Relaxed surfaces of BaCrN2 (P4/nmm)

Miller indices refer to the conventional cell with roughly a = 3.9 Å, c = 8.1 Å. A slab's termination, or an adsorbate's site, needn't be the most stable one. Unless it was free, the lattice is the bulk crystal's, which may come from another functional.

A (001) slab (2 Ba, 2 Cr and 4 N atoms, net moment 4 μB), relaxed in r2SCAN:
8
Lattice="3.9088 0 0 0 3.9088 0 0 0 20.9117" pbc="T T F"
Ba 0.977 0.977 7.821
N 2.932 2.932 8.117
Cr 2.932 2.932 9.841
N 2.932 0.977 10.456
N 0.977 2.932 10.456
Cr 0.977 0.977 11.07
N 0.977 0.977 12.795
Ba 2.932 2.932 13.091

A (001) slab with H added as an adsorbate (4 Ba, 4 Cr, 1 H and 8 N atoms, net moment 7 μB), relaxed in r2SCAN with the first 10 atoms held:
17
Lattice="3.9088 3.9088 0 -3.9088 3.9088 0 0 0 20.9117" pbc="T T F"
Ba 0.977 0.977 6.571
Ba 0.977 4.886 6.571
N -0.977 2.932 6.867
N 2.932 2.932 6.867
Cr -0.977 2.932 8.591
Cr 2.932 2.932 8.591
N -0.977 0.977 9.206
N -2.932 2.932 9.206
N 0.977 2.932 9.206
N -0.977 4.886 9.206
Cr -2.906 4.885 9.834
Cr 0.956 4.885 9.835
N -2.864 4.883 11.497
N 0.921 4.883 11.5
Ba -0.97 2.828 12.059
Ba 2.939 3.022 12.051
H -0.946 0.965 13.796

A (001) slab (4 Ba, 4 Cr and 8 N atoms, net moment 8 μB), relaxed in r2SCAN with the first 10 atoms held:
16
Lattice="3.9088 3.9088 0 -3.9088 3.9088 0 0 0 20.9117" pbc="T T F"
Ba 0.977 0.977 6.571
Ba 0.977 4.886 6.571
N -0.977 2.932 6.867
N 2.932 2.932 6.867
Cr -0.977 2.932 8.591
Cr 2.932 2.932 8.591
N -0.977 0.977 9.206
N -2.932 2.932 9.206
N 0.977 2.932 9.206
N -0.977 4.886 9.206
Cr 0.978 0.977 9.821
Cr 0.977 4.886 9.821
N -2.93 4.886 11.543
N 0.976 4.886 11.543
Ba -0.977 2.931 11.843
Ba 2.932 2.931 11.843

A (001) slab with Cl added as an adsorbate (4 Ba, 1 Cl, 4 Cr and 8 N atoms, net moment 7 μB), relaxed in r2SCAN with the first 10 atoms held:
17
Lattice="3.9088 3.9088 0 -3.9088 3.9088 0 0 0 20.9117" pbc="T T F"
Ba 0.977 0.977 6.571
Ba 0.977 4.886 6.571
N -0.977 2.932 6.867
N 2.932 2.932 6.867
Cr -0.977 2.932 8.591
Cr 2.932 2.932 8.591
N -0.977 0.977 9.206
N -2.932 2.932 9.206
N 0.977 2.932 9.206
N -0.977 4.886 9.206
Cr 0.965 0.977 9.84
Cr 0.992 4.886 9.833
N 0.938 0.977 11.51
N 1.023 4.886 11.488
Ba -0.975 2.986 12.086
Ba -0.975 6.786 12.086
Cl -0.776 4.886 14.372

A (001) slab with Cl added as an adsorbate (4 Ba, 1 Cl, 4 Cr and 8 N atoms, net moment 7 μB), relaxed in r2SCAN with the first 10 atoms held:
17
Lattice="3.9088 3.9088 0 -3.9088 3.9088 0 0 0 20.9117" pbc="T T F"
Ba 0.977 0.977 6.571
Ba 0.977 4.886 6.571
N -0.977 2.932 6.867
N 2.932 2.932 6.867
Cr -0.977 2.932 8.591
Cr 2.932 2.932 8.591
N -0.977 0.977 9.206
N -2.932 2.932 9.206
N 0.977 2.932 9.206
N -0.977 4.886 9.206
Cr 0.966 0.966 9.816
Cr 0.976 4.885 9.864
N 0.938 0.938 11.438
N 0.986 4.895 11.58
Ba 2.909 2.909 12.043
Ba -0.942 2.967 12.291
Cl 1.463 1.463 14.306

A (001) slab with Cl added as an adsorbate (4 Ba, 1 Cl, 4 Cr and 8 N atoms, net moment 7 μB), relaxed in r2SCAN with the first 10 atoms held:
17
Lattice="3.9088 3.9088 0 -3.9088 3.9088 0 0 0 20.9117" pbc="T T F"
Ba 0.977 0.977 6.571
Ba 0.977 4.886 6.571
N -0.977 2.932 6.867
N 2.932 2.932 6.867
Cr -0.977 2.932 8.591
Cr 2.932 2.932 8.591
N -0.977 0.977 9.206
N -2.932 2.932 9.206
N 0.977 2.932 9.206
N -0.977 4.886 9.206
Cr 0.977 0.977 9.808
Cr 0.977 4.886 9.871
N 0.977 0.977 11.421
N 0.977 4.886 11.6
Ba -0.977 2.932 12.2
Ba 2.932 2.932 12.2
Cl 0.977 0.977 14.287
